Relaxed structures from a DFT study of these cases:
- tricarbonyl(2,3-dimethylbutadiene)ruthenium adsorbed on a full inhibitor layer of butylphosphonic acid (bound by BuPO3H2 + OH* → PC4H10O3* + H2O; 3.4 per nm²) on amorphous SiO2 with 4.1 OH per nm²
- the reaction [C4H10O3P]* + Ru(dmbd)(CO)3 → [C4H10O3P]Ru(dmbd)(CO)2* + CO (Ru(dmbd)(CO)3 = tricarbonyl(2,3-dimethylbutadiene)ruthenium) at a full inhibitor layer of butylphosphonic acid (bound by BuPO3H2 + OH* → PC4H10O3* + H2O; 3.4 per nm²) on amorphous SiO2 with 4.1 OH per nm²
- the reaction Ru(dmbd)(CO)3 → Ru(dmbd)(CO)2* + CO (Ru(dmbd)(CO)3 = tricarbonyl(2,3-dimethylbutadiene)ruthenium) at a full inhibitor layer of butylphosphonic acid (bound by BuPO3H2 + OH* → PC4H10O3* + H2O; 3.4 per nm²) on amorphous SiO2 with 4.1 OH per nm²
- the reaction O-H* + Ru(dmbd)(CO)3 → O-Ru(CO)3(dmbd·H)* (Ru(dmbd)(CO)3 = tricarbonyl(2,3-dimethylbutadiene)ruthenium) at a full inhibitor layer of butylphosphonic acid (bound by BuPO3H2 + OH* → PC4H10O3* + H2O; 3.4 per nm²) on amorphous SiO2 with 4.1 OH per nm²
- tricarbonyl(2,3-dimethylbutadiene)ruthenium adsorbed on a full inhibitor layer of butylphosphonic acid (bound by BuPO3H2 + OH* → PC4H10O3* + H2O; 3.4 per nm²), less one molecule per cell, on amorphous SiO2 with 4.1 OH per nm²
- the reaction [C4H10O3P]* + Ru(dmbd)(CO)3 → [C4H10O3P]Ru(dmbd)(CO)2* + CO (Ru(dmbd)(CO)3 = tricarbonyl(2,3-dimethylbutadiene)ruthenium) at a full inhibitor layer of butylphosphonic acid (bound by BuPO3H2 + OH* → PC4H10O3* + H2O; 3.4 per nm²), less one molecule per cell, on amorphous SiO2 with 4.1 OH per nm²
- the reaction O-H* + Ru(dmbd)(CO)3 → O-Ru(CO)3(dmbd·H)* (Ru(dmbd)(CO)3 = tricarbonyl(2,3-dimethylbutadiene)ruthenium) at a full inhibitor layer of butylphosphonic acid (bound by BuPO3H2 + OH* → PC4H10O3* + H2O; 3.4 per nm²), less one molecule per cell, on amorphous SiO2 with 4.1 OH per nm²
- the reaction Ru(dmbd)(CO)3 → Ru(dmbd)(CO)2* + CO (Ru(dmbd)(CO)3 = tricarbonyl(2,3-dimethylbutadiene)ruthenium) at a full inhibitor layer of butylphosphonic acid (bound by BuPO3H2 + OH* → PC4H10O3* + H2O; 3.4 per nm²), less one molecule per cell, on amorphous SiO2 with 4.1 OH per nm²

They can include metastable forms and reference structures, such as a clean host or a free molecule. Learned potentials proposed many of the starting structures, and made any amorphous part.

A slab (C28H67O72P5RuSi29), relaxed in r2SCAN+rVV10 with the first 34 atoms held:
202
Lattice="12.0481 0 0 -0.1842 12.0409 0 0 0 32.5" pbc="T T F"
H 6.495 8.504 6
H 1.397 2.37 6.221
H 5.891 4.253 6.189
H 11.44 11.547 6.236
O 0.269 11.591 6.618
O 0.771 2.226 6.933
O 8.161 3.645 7.092
H 10.633 4.226 7.212
Si 6.606 3.958 7.436
Si 6.571 8.685 7.449
Si 0.771 0.764 7.654
O 7.192 10.182 7.744
H 2.94 4.14 7.884
Si 9.444 3.98 8.027
O 5.941 2.668 8.148
O 7.549 7.546 8.092
O 5.076 8.57 8.086
O 2.237 0.405 8.21
O 6.488 5.182 8.481
O 9.145 0.083 8.704
O 11.695 0.874 8.784
O 9.067 5.368 8.81
O 3.884 10.753 8.875
O 9.703 2.679 8.951
Si 7.654 6.183 8.968
Si 7.948 10.878 9.001
Si 3.326 0.06 9.347
Si 10.2 1.178 9.301
Si 4.285 9.267 9.312
O 8.806 9.659 9.647
O 2.968 8.441 9.835
O 6.863 11.426 10.101
O 5.329 9.28 10.562
O 2.308 11.819 10.685
Si 2.999 4.301 9.333
O 3.021 5.896 9.464
O 4.475 1.159 9.66
Si 5.354 2.517 9.66
O 4.363 3.736 9.992
O 1.776 3.628 10.161
O 7.29 6.479 10.505
Si 2.851 7.025 10.575
O 6.522 2.639 10.795
O 10.314 1.082 10.907
Si 9.184 9.477 11.217
O 1.399 6.811 11.264
O 10.663 10.034 11.447
O 11.715 3.225 11.571
O 4.123 7.038 11.59
Si 1.277 3.323 11.677
O 9.007 7.965 11.743
Si 7.09 11.472 11.715
O 9.034 3.144 11.805
Si 7.671 7.065 11.95
Si 4.976 8.393 11.921
Si 10.444 2.316 11.966
Si 7.593 2.426 11.989
Si 1.999 0.324 12.116
O 7.914 0.856 12.066
O 8.156 10.347 12.103
O 2.002 1.956 12.209
O 0.292 11.901 12.249
O 6.409 7.932 12.532
O 1.612 4.6 12.651
Si 1.09 6.14 12.709
Si 11.447 10.655 12.71
O 5.849 11.308 12.751
O 8.04 5.854 12.94
O 3.982 9.256 12.867
O 11.58 6.234 13.201
O 0.357 9.431 13.163
O 2.69 11.612 13.257
O 10.727 1.777 13.453
O 7.018 2.778 13.486
H 5.65 4.229 13.54
O 1.833 7.165 13.748
O 5.29 5.107 13.757
O 10.452 11.248 13.839
Si 3.317 10.278 13.941
Si 1.077 8.52 14.282
Si 5.88 11.335 14.397
Si 10.269 0.641 14.515
Si 8.474 5.532 14.457
O 9.214 4.119 14.57
H 4.106 7.186 14.613
O 8.708 0.963 14.78
Si 7.378 1.872 14.825
Si 11.191 6.575 14.757
O 9.576 6.68 14.938
O 2.238 9.478 14.87
O 7.079 10.382 14.905
O 4.487 10.745 14.934
O 6.174 0.798 14.95
O 11.915 7.966 15.225
P 5.55 5.483 15.276
O 7.137 5.679 15.39
H 5.551 7.856 15.387
H 9.605 3.942 15.484
C 4.779 7.087 15.469
O 11.853 5.397 15.641
H 8.587 7.892 15.787
O 11.096 0.89 15.899
O 7.376 2.832 16.125
O 7.793 8.341 16.132
O 9.338 10.361 16.057
O 5.042 4.479 16.228
P 7.944 9.914 16.162
H -0.112 10.587 16.276
H 2.234 11.726 16.36
H 3.457 8.185 16.731
H 3.212 6.443 16.806
C 3.98 7.224 16.773
O 0.742 3.545 16.886
O 10.243 3.934 16.929
P 11.606 4.539 16.954
H 5.06 3.153 17.225
C -0.156 10.846 17.337
P 11.273 0.412 17.406
H 0.527 2.67 17.366
H 10.715 7.325 17.508
H 6.005 9.985 17.483
H 3.918 10.28 17.503
C 2.287 11.688 17.455
H 4.433 11.973 17.525
C 7.022 10.367 17.611
O 5.491 2.425 17.747
P 7.04 2.624 17.668
H 6.959 11.458 17.658
H 2.262 0.659 17.807
H 1.565 9.698 17.797
H 11.187 10.135 17.772
H 7.058 4.976 17.875
C 3.681 11.274 17.891
C 4.813 7.163 18.048
H 5.661 7.851 17.964
C 1.226 10.726 17.979
O 9.904 0.193 18.07
H 9.116 0.841 18.069
O 0.048 1.458 18.112
O 7.748 1.441 18.224
H 0.83 6.089 18.174
H 5.234 6.158 18.151
C 11.873 5.672 18.309
H 8.566 4.234 18.394
C 7.478 4.155 18.46
C 10.828 6.781 18.452
H 9.853 6.335 18.676
H 7.721 8.723 18.829
C 7.651 9.815 18.892
H 8.672 10.197 18.98
H 3.757 11.239 18.979
H 1.142 10.827 19.065
H 11.913 5.049 19.207
H 3.58 8.503 19.234
C 3.99 7.491 19.287
H 0.091 8.283 19.258
H 3.16 6.789 19.397
C 11.202 7.79 19.54
O 2.659 4.184 19.572
H 10.434 8.571 19.562
H 10.147 3.297 19.74
C 1.869 3.352 19.715
H 5.894 4.148 19.933
C 6.988 4.203 19.909
H 5.819 9.859 20.019
H 7.098 6.345 20.062
C 6.853 10.205 20.13
H 8.902 1.318 20.249
H 4.595 7.426 20.195
H 6.807 11.297 20.196
Ru 0.657 2.046 20.309
H 7.359 3.329 20.455
C 1.986 0.767 20.636
C 10.825 3.158 20.579
C 7.455 5.469 20.617
H 8.55 5.506 20.584
H 9.688 11.998 20.806
C 11.346 7.185 20.931
O 2.788 0.03 21.023
H 0.115 6.462 20.976
C 9.542 0.967 21.053
H 11.028 4.069 21.137
H 10.428 6.675 21.235
C 10.681 1.914 21.299
H 7.492 8.529 21.345
C 7.458 9.62 21.399
H 8.483 9.973 21.545
H 11.556 7.96 21.67
H 8.932 0.897 21.96
H 5.888 5.518 22.113
C 6.979 5.531 22.061
C 11.699 1.597 22.224
C 0.716 2.576 22.343
H 6.882 9.894 22.284
H 0.456 3.621 22.488
H 11.077 11.529 22.468
H 7.348 4.671 22.626
H 7.329 6.434 22.564
H 1.575 2.273 22.935
C 11.711 0.321 23.01
H 0.682 0.047 23.283
H 11.146 0.452 23.94

A slab (C25H58O71P4RuSi29), relaxed in r2SCAN+rVV10 with the first 34 atoms held:
188
Lattice="12.0481 0 0 -0.1842 12.0409 0 0 0 32.5" pbc="T T F"
H 6.495 8.504 6
H 1.397 2.37 6.221
H 5.891 4.253 6.189
H 11.44 11.547 6.236
O 0.269 11.591 6.618
O 0.771 2.226 6.933
O 8.161 3.645 7.092
H 10.633 4.226 7.212
Si 6.606 3.958 7.436
Si 6.571 8.685 7.449
Si 0.771 0.764 7.654
O 7.192 10.182 7.744
H 2.94 4.14 7.884
Si 9.444 3.98 8.027
O 5.941 2.668 8.148
O 7.549 7.546 8.092
O 5.076 8.57 8.086
O 2.237 0.405 8.21
O 6.488 5.182 8.481
O 9.145 0.083 8.704
O 11.695 0.874 8.784
O 9.067 5.368 8.81
O 3.884 10.753 8.875
O 9.703 2.679 8.951
Si 7.654 6.183 8.968
Si 7.948 10.878 9.001
Si 3.326 0.06 9.347
Si 10.2 1.178 9.301
Si 4.285 9.267 9.312
O 8.806 9.659 9.647
O 2.968 8.441 9.835
O 6.863 11.426 10.101
O 5.329 9.28 10.562
O 2.308 11.819 10.685
Si 3.011 4.295 9.331
O 3.013 5.89 9.468
O 4.471 1.164 9.66
Si 5.363 2.515 9.666
O 4.379 3.745 9.991
O 1.8 3.595 10.154
O 7.321 6.463 10.517
Si 2.856 7.024 10.575
O 6.528 2.626 10.802
O 10.358 1.107 10.901
Si 9.2 9.483 11.21
O 1.409 6.794 11.282
O 10.686 10.029 11.445
O 11.734 3.289 11.57
O 4.142 7.032 11.578
Si 1.302 3.312 11.674
O 9.043 7.972 11.731
Si 7.1 11.492 11.711
O 9.037 3.168 11.781
Si 10.456 2.367 11.927
Si 4.999 8.388 11.924
O 7.971 0.861 12.025
Si 7.603 2.43 12.002
Si 7.704 7.078 11.953
Si 2.018 0.292 12.138
O 8.17 10.354 12.106
O 1.973 1.925 12.216
O 0.33 11.822 12.352
O 6.455 7.975 12.495
O 1.72 4.58 12.64
Si 1.16 6.113 12.737
Si 11.437 10.594 12.754
O 5.872 11.355 12.758
O 4.024 9.242 12.89
O 8.071 5.923 12.998
O 11.691 6.12 13.331
O 0.267 9.34 13.27
O 2.759 11.605 13.254
O 10.769 1.788 13.394
O 7.058 2.738 13.502
O 1.925 7.166 13.729
H 4.514 5.353 13.786
O 10.364 11.192 13.833
Si 3.378 10.276 13.96
O 5.168 5.993 14.094
Si 1.134 8.476 14.328
Si 10.301 0.661 14.433
H 7.924 10.253 14.404
Si 5.949 11.308 14.418
O 9.216 4.139 14.53
Si 8.557 5.593 14.499
O 8.755 0.943 14.759
Si 7.415 1.858 14.84
Si 11.306 6.466 14.893
O 2.268 9.492 14.866
O 7.109 10.301 14.914
O 6.233 0.767 15.003
O 9.707 6.648 15.021
O 4.544 10.73 14.964
O 0.033 7.838 15.345
H 9.634 3.861 15.406
O 7.248 5.818 15.472
P 5.677 5.671 15.566
O 11.222 0.792 15.754
O 11.937 5.296 15.829
H 3.143 7.069 15.866
O 5.174 4.366 16.036
O 7.498 2.808 16.144
H 5.447 7.976 16.112
H 11.153 10.186 16.155
C 5.157 7.035 16.593
O 10.312 3.577 16.755
C 3.643 6.961 16.83
H 0.697 10.629 16.775
O 0.81 3.29 16.915
P 11.633 4.234 16.972
C 11.682 10.573 17.032
P 11.289 0.217 17.243
H 3.387 5.962 17.2
H 5.261 3.183 17.253
H 0.6 2.376 17.351
H 5.714 6.965 17.532
H 3.478 9.002 17.507
H 2.973 11.239 17.591
H 4.344 0.498 17.663
P 7.256 2.696 17.709
H 2.035 8.038 17.744
H 6.045 11.621 17.738
O 9.845 0.018 17.751
C 3.129 8.01 17.813
H 5.984 9.858 17.829
O 5.701 2.53 17.857
H 7.025 5.031 17.901
H 11.724 8.623 17.892
H 9.172 0.76 17.975
O 0.144 1.111 18.018
H 8.706 4.517 18.036
C 11.454 9.634 18.218
C 3.394 12.02 18.235
O 7.985 1.572 18.334
C 7.688 4.299 18.366
C 6.163 10.771 18.408
H 2.77 0.674 18.463
C 11.695 5.135 18.516
H 10.925 5.916 18.494
H 10.387 9.611 18.457
H 0.62 5.636 18.576
H 7.201 10.752 18.743
H 1.267 10.089 19.184
C 3.533 7.727 19.254
H 4.616 7.776 19.391
C 0.211 9.991 19.458
C 3.925 11.392 19.49
H 10.52 3.687 19.603
H 3.201 6.732 19.563
C 5.223 10.815 19.574
H 0.194 3.4 19.678
C 11.487 4.192 19.705
H -0.094 10.975 19.828
C 7.566 4.378 19.888
H 7.058 6.467 19.941
H 3.096 8.458 19.935
H 8.779 6.149 20.018
H 6.571 4.049 20.203
H 0.405 7.968 20.21
H 8.281 3.693 20.351
C 7.806 5.799 20.385
O 4.075 3.134 20.581
C 0.059 8.947 20.554
C 3.148 11.393 20.702
H 2.228 11.967 20.679
C 4.539 2.104 20.785
H 11.062 8.841 20.855
C 5.601 10.291 20.864
C 11.554 4.909 21.048
H 6.638 9.99 20.971
Ru 5.236 0.359 21.134
H 10.815 5.718 21.069
C 7.069 0.918 21.196
H 0.486 5.388 21.154
O 8.172 1.197 21.33
H 3.096 10.502 21.317
H 0.635 9.21 21.443
H 4.907 9.67 21.418
C 7.755 5.904 21.902
H 10.343 3.461 22.115
H 0.027 3.172 22.234
C 11.313 3.955 22.209
H 7.924 6.928 22.239
H 6.782 5.583 22.281
H 8.515 5.269 22.363
C 4.981 0.328 23.019
H 11.336 4.476 23.167
O 4.786 0.257 24.145

A slab (C25H58O71P4RuSi29), relaxed in r2SCAN+rVV10 with the first 34 atoms held:
188
Lattice="12.0481 0 0 -0.1842 12.0409 0 0 0 32.5" pbc="T T F"
H 6.495 8.504 6
H 1.397 2.37 6.221
H 5.891 4.253 6.189
H 11.44 11.547 6.236
O 0.269 11.591 6.618
O 0.771 2.226 6.933
O 8.161 3.645 7.092
H 10.633 4.226 7.212
Si 6.606 3.958 7.436
Si 6.571 8.685 7.449
Si 0.771 0.764 7.654
O 7.192 10.182 7.744
H 2.94 4.14 7.884
Si 9.444 3.98 8.027
O 5.941 2.668 8.148
O 7.549 7.546 8.092
O 5.076 8.57 8.086
O 2.237 0.405 8.21
O 6.488 5.182 8.481
O 9.145 0.083 8.704
O 11.695 0.874 8.784
O 9.067 5.368 8.81
O 3.884 10.753 8.875
O 9.703 2.679 8.951
Si 7.654 6.183 8.968
Si 7.948 10.878 9.001
Si 3.326 0.06 9.347
Si 10.2 1.178 9.301
Si 4.285 9.267 9.312
O 8.806 9.659 9.647
O 2.968 8.441 9.835
O 6.863 11.426 10.101
O 5.329 9.28 10.562
O 2.308 11.819 10.685
Si 3.011 4.297 9.331
O 3.014 5.892 9.474
O 4.47 1.164 9.66
Si 5.362 2.516 9.665
O 4.378 3.746 9.99
O 1.799 3.601 10.155
O 7.318 6.462 10.516
Si 2.856 7.027 10.58
O 6.527 2.631 10.799
O 10.351 1.102 10.901
Si 9.197 9.48 11.213
O 1.41 6.807 11.286
O 10.681 10.025 11.458
O 11.726 3.289 11.555
O 4.14 7.034 11.589
Si 1.294 3.317 11.671
O 9.038 7.966 11.733
Si 7.099 11.486 11.713
O 9.036 3.17 11.775
Si 10.453 2.368 11.92
Si 4.996 8.397 11.927
O 7.959 0.862 12.026
Si 7.602 2.432 11.996
Si 7.695 7.079 11.953
Si 2.009 0.296 12.134
O 8.175 10.358 12.106
O 1.964 1.929 12.214
O 0.32 11.828 12.338
O 6.453 7.986 12.489
O 1.689 4.587 12.642
Si 1.139 6.123 12.734
Si 11.441 10.595 12.759
O 5.871 11.334 12.757
O 4.007 9.248 12.882
O 8.032 5.913 13.002
O 11.659 6.165 13.297
O 0.285 9.345 13.26
O 2.739 11.605 13.258
O 10.768 1.797 13.389
O 7.072 2.749 13.499
H 4.417 5.651 13.808
O 1.909 7.152 13.75
O 10.393 11.197 13.864
Si 3.365 10.277 13.958
O 5.122 6.188 14.192
Si 1.125 8.474 14.334
Si 10.312 0.673 14.436
Si 5.941 11.299 14.418
Si 8.526 5.596 14.503
O 9.203 4.148 14.562
H 7.969 10.339 14.605
O 8.757 0.927 14.748
Si 7.417 1.848 14.821
Si 11.264 6.498 14.858
O 2.263 9.485 14.874
O 6.23 0.768 14.974
O 9.665 6.678 14.992
O 7.074 10.284 14.952
O 4.531 10.732 14.958
O 0.001 7.856 15.34
H 9.593 3.901 15.459
O 7.219 5.792 15.487
P 5.652 5.616 15.576
O 11.222 0.857 15.762
O 5.156 4.247 15.825
O 11.877 5.288 15.756
H 3.272 7.506 16.115
O 7.506 2.768 16.153
H 5.598 7.752 16.629
H 11.109 10.139 16.552
H 0.691 10.819 16.597
H 3.182 5.866 16.743
C 5.149 6.775 16.833
O 10.242 3.695 16.862
C 3.618 6.856 16.92
H 5.183 3.083 17.045
P 11.537 4.411 17.039
O 0.73 3.506 17.204
C 11.801 10.734 17.155
P 11.268 0.328 17.266
H 0.476 2.56 17.562
H 5.599 9.943 17.634
O 9.819 0.021 17.705
O 5.563 2.434 17.697
P 7.129 2.547 17.674
H 5.579 6.406 17.77
H 9.078 0.688 17.93
H 7.212 4.901 17.917
O 8.883 9.04 17.893
O 0.004 1.289 18.085
H 5.781 11.622 18.148
H 10.679 6.274 18.225
H 2.059 7.633 18.165
O 7.761 1.342 18.264
H 0.388 6.162 18.342
C 3.119 7.376 18.267
H 4.218 10.819 18.291
C 11.511 5.578 18.394
H 0.01 8.985 18.374
C 5.299 10.675 18.385
C 7.587 4.058 18.504
H 8.677 4.113 18.469
H 3.63 8.31 18.519
C 0 10.072 18.517
H 2.126 10.266 18.473
C 8.487 9.464 18.884
H 2.76 5.434 19.167
H 5.97 8.15 19.161
H 11.211 10.278 19.194
C 1.309 10.512 19.16
H 1.312 11.599 19.27
C 3.292 6.363 19.393
H 4.343 6.108 19.551
H 5.944 0.894 19.799
H 10.465 4.309 19.799
C 11.385 4.903 19.76
C 5.645 10.185 19.761
H 5.967 3.962 19.929
C 7.052 4.109 19.936
H 0.159 4.193 19.894
H 7.033 6.261 19.996
C 5.931 8.795 20.031
H 2.915 6.753 20.34
H 1.534 8.753 20.408
H 7.474 3.278 20.512
C 1.546 9.842 20.505
Ru 7.7 9.975 20.549
C 7.377 5.431 20.623
H 8.464 5.547 20.699
H 10.598 6.66 20.712
C 5.703 0.49 20.778
C 8.776 11.549 20.793
C 11.385 5.92 20.893
H 0.282 6.475 20.875
H 5.516 8.315 20.911
H 2.51 10.126 20.932
C 5.774 11.06 20.877
O 9.568 0.464 20.962
H 4.641 0.676 20.97
H 0.768 10.116 21.221
H 6.271 1.031 21.535
C 8.662 8.792 21.69
H 5.656 5.449 21.937
C 6.745 5.534 22.002
C 6.219 10.47 22.108
H 10.24 4.726 22.293
C 11.185 5.276 22.256
O 9.198 8.103 22.436
H -0.062 4.566 22.475
H 6.981 6.485 22.481
H 5.791 9.538 22.455
H 7.099 4.735 22.657
H 6.473 11.161 22.904
H 11.166 6.023 23.05

A slab (C25H58O71P4RuSi29), relaxed in r2SCAN+rVV10 with the first 34 atoms held:
188
Lattice="12.0481 0 0 -0.1842 12.0409 0 0 0 32.5" pbc="T T F"
H 6.495 8.504 6
H 1.397 2.37 6.221
H 5.891 4.253 6.189
H 11.44 11.547 6.236
O 0.269 11.591 6.618
O 0.771 2.226 6.933
O 8.161 3.645 7.092
H 10.633 4.226 7.212
Si 6.606 3.958 7.436
Si 6.571 8.685 7.449
Si 0.771 0.764 7.654
O 7.192 10.182 7.744
H 2.94 4.14 7.884
Si 9.444 3.98 8.027
O 5.941 2.668 8.148
O 7.549 7.546 8.092
O 5.076 8.57 8.086
O 2.237 0.405 8.21
O 6.488 5.182 8.481
O 9.145 0.083 8.704
O 11.695 0.874 8.784
O 9.067 5.368 8.81
O 3.884 10.753 8.875
O 9.703 2.679 8.951
Si 7.654 6.183 8.968
Si 7.948 10.878 9.001
Si 3.326 0.06 9.347
Si 10.2 1.178 9.301
Si 4.285 9.267 9.312
O 8.806 9.659 9.647
O 2.968 8.441 9.835
O 6.863 11.426 10.101
O 5.329 9.28 10.562
O 2.308 11.819 10.685
Si 3.012 4.297 9.329
O 3.025 5.893 9.46
O 4.471 1.162 9.659
Si 5.361 2.514 9.664
O 4.377 3.742 9.992
O 1.797 3.608 10.154
O 7.322 6.461 10.519
Si 2.864 7.022 10.57
O 6.527 2.623 10.797
O 10.351 1.104 10.901
Si 9.194 9.48 11.214
O 1.417 6.798 11.27
O 10.673 10.04 11.458
O 11.724 3.292 11.556
O 4.146 7.029 11.577
Si 1.292 3.321 11.67
O 9.035 7.967 11.737
Si 7.096 11.485 11.713
O 9.032 3.168 11.777
Si 10.452 2.369 11.921
Si 4.996 8.389 11.923
O 7.957 0.858 12.039
Si 7.599 2.429 11.998
Si 7.697 7.072 11.959
Si 2.012 0.297 12.134
O 8.165 10.352 12.107
O 1.962 1.931 12.21
O 0.329 11.82 12.358
O 6.447 7.972 12.5
O 1.696 4.587 12.641
Si 1.153 6.127 12.724
Si 11.428 10.598 12.767
O 5.865 11.332 12.754
O 4.009 9.242 12.879
O 8.041 5.912 13.011
O 2.764 11.621 13.249
O 11.67 6.173 13.277
O 0.247 9.333 13.27
O 10.766 1.797 13.39
O 7.055 2.752 13.496
O 1.917 7.165 13.733
H 4.501 5.366 13.92
Si 3.369 10.282 13.947
O 10.372 11.207 13.862
O 5.146 6.03 14.192
Si 1.122 8.475 14.327
Si 10.307 0.682 14.445
Si 5.942 11.297 14.413
Si 8.545 5.588 14.508
H 7.964 10.316 14.547
O 9.21 4.133 14.558
O 8.761 0.967 14.782
Si 7.405 1.862 14.827
Si 11.287 6.484 14.845
O 2.246 9.512 14.847
O 7.086 10.288 14.939
O 6.231 0.764 14.968
O 9.691 6.664 14.989
O 4.537 10.72 14.957
O 0.024 7.836 15.347
H 9.609 3.891 15.451
O 7.267 5.788 15.516
O 11.906 5.251 15.705
P 5.694 5.767 15.663
O 11.234 0.849 15.761
H 5.799 8.081 15.994
O 7.42 2.817 16.137
O 5.125 4.534 16.238
H 3.253 6.895 16.164
H 0.718 10.821 16.504
C 5.359 7.262 16.572
H 3.642 8.542 16.604
H 11.156 10.099 16.587
C 3.86 7.502 16.847
O 10.267 3.701 16.86
P 11.578 4.395 17.007
C 11.872 10.724 17.127
O 0.756 3.47 17.155
P 11.313 0.303 17.258
H 5.158 3.154 17.273
H 0.502 2.53 17.534
H 5.936 7.202 17.5
P 7.136 2.555 17.675
O 9.689 12.02 17.72
O 5.574 2.42 17.79
H 5.913 9.76 17.803
H 9.131 0.653 17.903
O 0.05 1.267 18.073
H 6.997 4.863 18.139
H 3.023 5.108 18.126
O 9.158 8.917 18.071
O 7.808 1.334 18.183
H 0.487 6.164 18.231
H 10.776 6.289 18.185
H 2.309 10.122 18.215
H 8.652 4.253 18.274
C 11.608 5.59 18.338
C 3.411 7.243 18.284
H 5.94 11.46 18.278
H 2.358 7.541 18.354
H 0.126 9.015 18.402
H 4.453 10.52 18.435
C 7.61 4.047 18.53
C 0.189 10.106 18.486
C 5.543 10.479 18.535
H 4.611 5.493 18.773
C 3.564 5.808 18.767
C 1.587 10.5 18.95
H 1.677 11.59 18.941
H 3.952 7.92 18.953
C 8.764 9.355 19.057
H 11.5 10.392 19.244
H 6.273 7.993 19.419
C 11.539 4.951 19.724
H 0.308 4.232 19.834
H 10.611 4.377 19.824
H 3.186 5.702 19.787
H 6.262 0.776 19.861
C 5.915 10.054 19.925
C 7.414 3.897 20.041
H 6.39 3.564 20.251
C 6.224 8.681 20.254
C 1.916 9.958 20.333
H 8.078 3.111 20.415
H 7.021 5.982 20.392
H 1.804 8.872 20.37
H 8.701 5.535 20.594
H 2.943 10.194 20.624
H 0.52 6.544 20.728
H 10.829 6.743 20.679
Ru 7.976 9.907 20.705
C 5.961 0.403 20.836
C 7.676 5.199 20.79
C 11.621 6 20.827
C 9.032 11.505 20.872
O 9.807 0.44 20.976
H 4.888 0.588 20.955
C 6.039 10.98 21.002
H 1.249 10.385 21.086
H 5.821 8.234 21.157
H 6.479 0.974 21.607
C 8.931 8.755 21.884
C 11.511 5.395 22.218
H 10.556 4.88 22.342
C 7.452 5.055 22.288
C 6.496 10.449 22.255
H 0.257 4.666 22.39
H 6.417 4.775 22.501
O 9.447 8.068 22.645
H 6.086 9.525 22.643
H 8.096 4.277 22.707
H 7.667 5.984 22.816
H 11.576 6.16 22.991
H 6.748 11.176 23.019
